Relaxed structures: I-42m Cu2CdGeTe4(103) on R3m MoS2(0001)

1 cell of Cu2CdGeTe4(103) on 8 of MoS2(0001), with [010] along [1-210]; the film is strained by +3.3% and +0.1% in the plane and −1.7% along its normal. The learned potential PET-MAD placed the film on the substrate, for up to three pairs of terminations. DFT then relaxed up to 6 Å on each side of the interface, with the rest of the substrate held and the rest of the film rigid, and the same atoms of each slab alone.

The strained slab of I-42m Cu2CdGeTe4(103) alone (7 Cd, 14 Cu, 7 Ge and 28 Te atoms), relaxed in r2SCAN+rVV10:
56
Lattice="-6.3551 0 0 3.1776 -11.0074 0 0 0 35.84" pbc="T T F"
Te -0.603 -2.817 6.778
Te 2.377 -9.284 7.305
Cu 1.121 -4.314 7.587
Cd -5.74 -0.521 7.949
Te -3.269 -5.513 8.338
Cu -2.377 -7.95 8.592
Ge -2.04 -3.227 8.926
Te -3.41 -1.02 9.478
Cu 1.419 -9.993 9.564
Te -0.375 -8.133 10.059
Cd 1.203 -5.779 10.504
Te -0.459 -3.51 11.032
Cu -5.129 -1.574 11.313
Te 2.907 -10.503 11.599
Ge -1.963 -8.399 12.169
Te -3.435 -6.277 12.752
Cu -1.968 -4.176 13.003
Te -3.642 -2.238 13.31
Cd 1.207 -10.988 13.811
Te -0.457 -8.72 14.307
Cu 1.21 -6.777 14.611
Te -0.264 -4.681 14.866
Ge -5.141 -2.565 15.453
Te -0.258 -0.444 16.035
Cu -1.968 -9.351 16.287
Te -3.642 -7.412 16.593
Cd -1.971 -5.154 17.094
Te -3.634 -2.886 17.591
Cu -1.968 -0.944 17.894
Te -0.265 -9.854 18.149
Ge 1.214 -7.739 18.737
Te -0.258 -5.618 19.319
Cu -5.145 -3.517 19.57
Te -0.464 -1.579 19.877
Cd -1.971 -10.329 20.378
Te -3.634 -8.06 20.875
Cu -1.968 -6.118 21.178
Te -3.442 -4.021 21.433
Ge -1.963 -1.906 22.02
Te -0.258 -10.792 22.602
Cu 1.21 -8.691 22.854
Te -0.464 -6.753 23.161
Cd 1.207 -4.495 23.662
Te -0.446 -2.232 24.151
Cu -5.129 -0.29 24.486
Te -3.456 -9.216 24.723
Ge -1.964 -7.122 25.303
Te -3.399 -4.969 25.852
Cu -1.87 -2.925 26.178
Te -3.529 -0.94 26.419
Cd 1.153 -9.513 26.991
Cu 0.804 -5.336 27.057
Te -0.604 -7.374 27.508
Ge -5.617 -1.156 27.89
Te -0.347 -3.413 28.204
Te -3.346 -10.177 29.057

The interface (7 Cd, 14 Cu, 7 Ge, 32 Mo, 64 S and 28 Te atoms), relaxed in r2SCAN+rVV10:
152
Lattice="-6.3551 0 0 3.1776 -11.0074 0 0 0 60.48" pbc="T T F"
S -1.591 -10.081 6.939
S 1.587 -10.081 6.939
S -3.18 -7.329 6.939
S -0.002 -7.329 6.939
S -4.768 -4.577 6.939
S -1.591 -4.577 6.939
S -3.18 -1.825 6.939
S -0.002 -1.825 6.939
Mo -0.003 -10.999 8.493
Mo 3.175 -10.999 8.493
Mo -1.591 -8.247 8.493
Mo 1.586 -8.247 8.493
Mo -3.18 -5.495 8.493
Mo -0.003 -5.495 8.493
Mo -4.769 -2.743 8.493
Mo -1.591 -2.743 8.493
S -1.591 -10.08 10.047
S 1.587 -10.08 10.047
S -3.179 -7.328 10.047
S -0.002 -7.328 10.047
S -4.768 -4.576 10.047
S -1.591 -4.576 10.047
S -3.18 -1.824 10.047
S -0.002 -1.824 10.047
S -1.589 -8.255 13.082
S 1.589 -8.255 13.082
S -3.178 -5.504 13.082
S 0 -5.504 13.082
S -4.766 -2.752 13.082
S -1.589 -2.752 13.082
S -3.178 0 13.082
S 0 0 13.082
Mo -3.178 -9.173 14.636
Mo 0 -9.173 14.636
Mo -1.589 -6.421 14.636
Mo 1.589 -6.421 14.636
Mo -3.178 -3.669 14.636
Mo 0 -3.669 14.636
Mo -4.766 -0.917 14.636
Mo -1.589 -0.917 14.636
S -1.589 -8.255 16.192
S 1.589 -8.255 16.192
S -3.178 -5.504 16.192
S 0 -5.504 16.192
S -4.766 -2.752 16.192
S -1.589 -2.752 16.192
S -3.178 0 16.192
S 0 0 16.192
S -3.178 -9.173 19.285
S 0 -9.173 19.285
S -1.589 -6.421 19.285
S 1.589 -6.421 19.285
S -3.178 -3.669 19.285
S 0 -3.669 19.285
S -4.766 -0.917 19.285
S -1.589 -0.917 19.285
Mo -1.589 -10.09 20.839
Mo 1.589 -10.09 20.839
Mo -3.178 -7.338 20.839
Mo 0 -7.338 20.839
Mo -4.766 -4.586 20.839
Mo -1.589 -4.586 20.839
Mo -3.178 -1.835 20.839
Mo 0 -1.835 20.839
S -3.178 -9.173 22.394
S 0 -9.173 22.394
S -1.589 -6.421 22.394
S 1.589 -6.421 22.394
S -3.178 -3.669 22.394
S 0 -3.669 22.394
S -4.766 -0.917 22.394
S -1.589 -0.917 22.394
S -3.188 -7.388 25.434
S -0.011 -7.377 25.444
S -4.784 -4.611 25.422
S -1.597 -4.612 25.42
S -3.188 -1.856 25.448
S -0.013 -1.857 25.447
S -1.599 -10.126 25.457
S 1.577 -10.125 25.457
Mo -1.601 -8.288 27.001
Mo 1.578 -8.286 27.001
Mo -3.191 -5.541 26.957
Mo -0.013 -5.533 26.982
Mo -4.777 -2.784 26.991
Mo -1.601 -2.786 26.994
Mo -3.189 -0.031 27.013
Mo -0.012 -0.03 27.011
S -3.188 -7.358 28.548
S -4.765 -4.627 28.521
S -1.62 -4.632 28.516
S -1.601 -10.118 28.568
S 1.577 -10.116 28.565
S -0.012 -7.359 28.554
S -3.19 -1.875 28.562
S -0.01 -1.876 28.554
Te -0.099 -4.561 31.532
Te -0.318 -0.267 32.11
Ge -5.546 -2.49 32.503
Te -3.732 -7.306 32.793
Cu -2.323 -9.351 33.195
Cd -2.086 -5.151 33.461
Te -3.47 -2.665 33.968
Cu -1.792 -0.706 34.172
Te -0.193 -9.702 34.437
Ge 1.258 -7.567 35.012
Te -0.229 -5.47 35.64
Cu -5.095 -3.375 35.856
Te -0.399 -1.425 36.205
Cd -1.908 -10.162 36.657
Te -3.611 -7.942 37.175
Cu -1.944 -6 37.478
Te -3.418 -3.903 37.733
Ge -1.94 -1.787 38.32
Te -0.234 -10.673 38.902
Cu 1.234 -8.573 39.154
Te -0.441 -6.634 39.461
Cd 1.23 -4.376 39.962
Te -0.433 -2.108 40.458
Cu -5.122 -0.166 40.762
Te -3.418 -9.077 41.017
Ge -1.94 -6.961 41.604
Te -3.412 -4.84 42.186
Cu -1.944 -2.739 42.437
Te -3.618 -0.801 42.744
Cd 1.23 -9.55 43.245
Te -0.433 -7.282 43.742
Cu 1.233 -5.34 44.045
Te -0.241 -3.243 44.3
Ge -5.117 -1.128 44.888
Te -3.412 -10.014 45.47
Cu -1.944 -7.913 45.721
Te -3.618 -5.975 46.028
Cd -1.947 -3.717 46.529
Te -3.611 -1.449 47.025
Cu 1.233 -10.514 47.329
Te -0.241 -8.417 47.584
Ge 1.238 -6.302 48.171
Te -0.24 -4.195 48.724
Cu -5.105 -2.115 49.025
Te -0.432 -0.167 49.301
Cd -1.961 -8.909 49.839
Te -3.53 -6.557 50.267
Cu -1.721 -4.698 50.775
Te -3.391 -2.661 50.867
Ge -2.018 -0.458 51.401
Cu 0.802 -6.696 51.724
Te -0.064 -9.187 51.984
Cd 0.616 -3.181 52.391
Cu -2.043 -10.389 52.722
Te -0.822 -5.425 53.051
Te -0.601 -0.871 53.548

The strained slab of I-42m Cu2CdGeTe4(103) alone (7 Cd, 14 Cu, 7 Ge and 28 Te atoms), relaxed in r2SCAN+rVV10:
56
Lattice="-6.3551 0 0 3.1776 -11.0074 0 0 0 35.84" pbc="T T F"
Te -0.194 -4.527 6.771
Te -0.346 -0.31 7.68
Ge -5.567 -2.556 7.896
Te -3.727 -7.328 8.335
Cu -2.35 -9.392 8.762
Cd -1.997 -5.184 8.873
Te -3.529 -2.763 9.433
Cu -1.871 -0.79 9.697
Te -0.205 -9.74 9.966
Ge 1.245 -7.596 10.531
Te -0.254 -5.502 11.129
Cu -5.116 -3.415 11.368
Te -0.427 -1.468 11.707
Cd -1.937 -10.203 12.174
Te -3.624 -7.969 12.685
Cu -1.958 -6.027 12.988
Te -3.432 -3.93 13.243
Ge -1.953 -1.815 13.83
Te -0.248 -10.701 14.412
Cu 1.22 -8.6 14.664
Te -0.454 -6.662 14.971
Cd 1.217 -4.404 15.472
Te -0.447 -2.135 15.968
Cu -5.135 -0.193 16.272
Te -3.432 -9.104 16.527
Ge -1.953 -6.989 17.114
Te -3.425 -4.867 17.696
Cu -1.958 -2.766 17.948
Te -3.632 -0.828 18.254
Cd 1.217 -9.578 18.755
Te -0.447 -7.309 19.252
Cu 1.22 -5.367 19.555
Te -0.255 -3.27 19.81
Ge -5.131 -1.155 20.398
Te -3.425 -10.041 20.98
Cu -1.958 -7.941 21.231
Te -3.632 -6.002 21.538
Cd -1.961 -3.744 22.039
Te -3.624 -1.476 22.535
Cu 1.22 -10.541 22.839
Te -0.255 -8.444 23.094
Ge 1.224 -6.329 23.681
Te -0.253 -4.222 24.234
Cu -5.118 -2.143 24.535
Te -0.446 -0.194 24.811
Cd -1.975 -8.936 25.349
Te -3.544 -6.584 25.777
Cu -1.734 -4.725 26.285
Te -3.405 -2.688 26.377
Ge -2.031 -0.486 26.911
Cu 0.788 -6.723 27.234
Te -0.078 -9.214 27.494
Cd 0.603 -3.208 27.901
Cu -2.057 -10.416 28.233
Te -0.836 -5.453 28.561
Te -0.614 -0.898 29.058
